Relaxed structures: R-3m CuFeO2(01-12) on P63/mmc AgCoO2(10-10)

1 cell of CuFeO2(01-12) on 1 of AgCoO2(10-10), with [2-1-10] along [1-210]; the film is strained by +2.0% and −5.0% in the plane and +2.6% along its normal. The learned potential PET-MAD placed the film on the substrate, for up to three pairs of terminations. DFT then relaxed up to 6 Å on each side of the interface, with the rest of the substrate held and the rest of the film rigid, and the same atoms of each slab alone.

The interface (18 Ag, 18 Co, 18 Cu, 18 Fe and 72 O atoms), relaxed in r2SCAN+rVV10:
144
Lattice="2.8529 0 0 0 12.2422 0 0 0 57.6" pbc="T T F"
O 1.424 0.986 7.04
Ag 1.428 3.066 6.955
O 1.43 5.143 7.04
Co 2.851 0.126 7.832
Co 0.004 6.002 7.832
Ag 1.428 9.185 8.545
O 1.431 7.076 8.58
O 1.425 11.293 8.579
Ag 0.001 3.063 9.421
O 2.852 0.925 9.484
O 0.003 5.202 9.48
Co 1.428 6.153 10.271
Co 1.425 12.213 10.271
O 0.003 7.086 11.093
Ag 0.002 9.183 11.055
O 0.001 11.277 11.091
O 1.427 0.945 11.904
Ag 1.427 3.061 11.893
O 1.428 5.177 11.903
Co 0 0 12.73
Co 0 6.121 12.73
O 1.427 7.08 13.553
Ag 1.427 9.182 13.553
O 1.427 11.283 13.553
O 0 0.959 14.377
Ag 0 3.061 14.377
O 0 5.162 14.377
Co 1.427 0 15.2
Co 1.427 6.121 15.2
O 0 7.08 16.024
Ag 0 9.182 16.024
O 0 11.283 16.024
O 1.427 0.959 16.847
Ag 1.427 3.061 16.847
O 1.427 5.162 16.847
Co 0 0 17.671
Co 0 6.121 17.671
O 1.427 7.08 18.495
Ag 1.427 9.182 18.495
O 1.427 11.283 18.495
O 0 0.959 19.318
Ag 0 3.061 19.318
O 0 5.162 19.318
Co 1.427 0 20.142
Co 1.427 6.121 20.142
O 0 7.08 20.965
Ag 0 9.182 20.965
O 0 11.283 20.965
O 1.427 0.959 21.789
Ag 1.427 3.061 21.789
O 1.427 5.162 21.789
Co 0 0 22.612
Co 0 6.121 22.612
O 1.427 7.075 23.447
O 1.427 11.281 23.421
Ag 1.427 9.175 23.454
O 0.001 0.978 24.217
Ag 0.001 3.082 24.313
O 0 5.179 24.271
Co 1.427 0.033 25.021
Co 1.427 6.123 25.105
O 0.001 11.331 25.844
Ag 0.001 9.188 25.948
O 0 7.061 25.952
O 1.428 1.068 26.61
O 1.427 5.165 26.75
Ag 1.428 3.112 26.903
Co 0.001 0.121 27.407
Co 0 6.091 27.579
O 1.428 11.538 28.242
O 1.427 7.074 28.334
Ag 1.428 9.285 28.393
O 0 4.924 29.293
Cu 0.001 3.088 29.776
Fe 1.427 6.086 30.1
Fe 1.428 12.107 30.216
O 0.001 10.845 30.311
O 0.002 1.314 30.393
Cu 0.001 9.116 30.645
O 0 7.327 30.742
O 1.426 5.635 32.123
O 1.427 11.89 32.315
Fe 0.001 0.919 32.657
Cu 1.427 3.928 32.66
Fe 0 6.927 32.696
Cu 1.427 10.093 32.782
O 1.427 2.203 33.149
O 1.427 8.284 33.169
O 0 0.445 34.684
O 0 6.546 34.679
Fe 1.427 1.757 35.171
Cu 2.852 4.818 35.172
Fe 1.427 7.878 35.171
Cu 2.852 10.939 35.172
O 0.001 2.953 35.642
O 0.001 9.074 35.642
O 1.427 1.328 37.254
O 1.427 7.449 37.254
Fe 0 2.523 37.723
Cu 1.426 5.584 37.725
Fe 0 8.644 37.723
Cu 1.426 11.705 37.725
O 1.427 3.719 38.195
O 1.427 9.84 38.195
O 0 2.094 39.806
O 0 8.215 39.806
Cu 2.852 0.229 40.277
Fe 1.427 3.289 40.276
Cu 2.852 6.35 40.277
Fe 1.427 9.41 40.276
O 0.001 4.485 40.747
O 0.001 10.606 40.747
O 1.427 2.86 42.358
O 1.427 8.981 42.358
Cu 1.426 0.995 42.83
Fe 0 4.055 42.828
Cu 1.426 7.116 42.83
Fe 0 10.176 42.828
O 1.427 5.251 43.3
O 1.427 11.372 43.3
O 0 3.626 44.911
O 0 9.747 44.911
Cu 2.852 1.761 45.382
Fe 1.427 4.821 45.381
Cu 2.852 7.882 45.382
Fe 1.427 10.942 45.381
O 0.001 6.017 45.852
O 0.001 12.138 45.852
O 1.426 4.369 47.369
O 1.427 10.49 47.368
Cu 1.428 2.562 47.778
Fe 2.853 5.596 47.849
Cu 1.428 8.683 47.779
Fe 0 11.717 47.849
O 1.428 0.758 48.239
O 1.427 6.88 48.238
O 0 5.286 49.877
O 0 11.407 49.877
Fe 1.426 0.552 50.178
Cu 0.001 3.429 50.235
Fe 1.427 6.673 50.178
Cu 0.001 9.55 50.235
O 0 1.628 50.734
O 0 7.75 50.734

The strained slab of R-3m CuFeO2(01-12) alone (18 Cu, 18 Fe and 36 O atoms), relaxed in r2SCAN+rVV10:
72
Lattice="2.8529 0 0 0 12.2422 0 0 0 34.56" pbc="T T F"
O 2.852 4.822 6.767
O 2.853 10.943 6.767
Cu 0 3.083 7.311
Fe 1.426 5.962 7.307
Cu 2.853 9.204 7.311
Fe 1.426 12.083 7.307
O 2.852 1.268 7.626
O 2.852 7.389 7.626
O 1.426 5.695 9.263
O 1.426 11.816 9.263
Fe 2.852 0.917 9.669
Cu 1.426 3.943 9.732
Fe 2.852 7.039 9.669
Cu 1.426 10.064 9.732
O 1.426 2.189 10.181
O 1.426 8.31 10.181
O 2.852 0.419 11.679
O 2.852 6.54 11.679
Fe 1.425 1.738 12.174
Cu 2.851 4.8 12.175
Fe 1.425 7.859 12.174
Cu 2.851 10.921 12.175
O 2.852 2.934 12.645
O 2.852 9.055 12.645
O 1.425 1.31 14.257
O 1.425 7.431 14.257
Fe 2.852 2.504 14.726
Cu 1.425 5.566 14.728
Fe 2.852 8.625 14.726
Cu 1.425 11.687 14.728
O 1.426 3.7 15.198
O 1.426 9.821 15.198
O 2.852 2.075 16.809
O 2.852 8.197 16.809
Cu 2.851 0.211 17.28
Fe 1.425 3.27 17.279
Cu 2.851 6.332 17.28
Fe 1.425 9.391 17.279
O 2.852 4.466 17.75
O 2.852 10.587 17.75
O 1.425 2.841 19.361
O 1.425 8.963 19.361
Cu 1.425 0.977 19.832
Fe 2.852 4.036 19.831
Cu 1.425 7.098 19.832
Fe 2.852 10.157 19.831
O 1.426 5.232 20.303
O 1.426 11.353 20.303
O 2.852 3.607 21.914
O 2.852 9.729 21.914
Cu 2.851 1.743 22.385
Fe 1.425 4.802 22.383
Cu 2.851 7.864 22.385
Fe 1.425 10.923 22.383
O 2.852 5.998 22.855
O 2.852 12.119 22.855
O 1.425 4.35 24.371
O 1.425 10.471 24.371
Cu 1.426 2.543 24.781
Cu 1.426 8.665 24.782
Fe 2.851 5.577 24.852
Fe 2.852 11.699 24.852
O 1.426 0.74 25.242
O 1.426 6.861 25.241
O 2.852 5.267 26.88
O 2.852 11.389 26.88
Fe 1.425 0.533 27.181
Cu 0 3.41 27.238
Fe 1.425 6.654 27.181
Cu 0 9.531 27.238
O 2.852 1.61 27.737
O 2.852 7.731 27.737
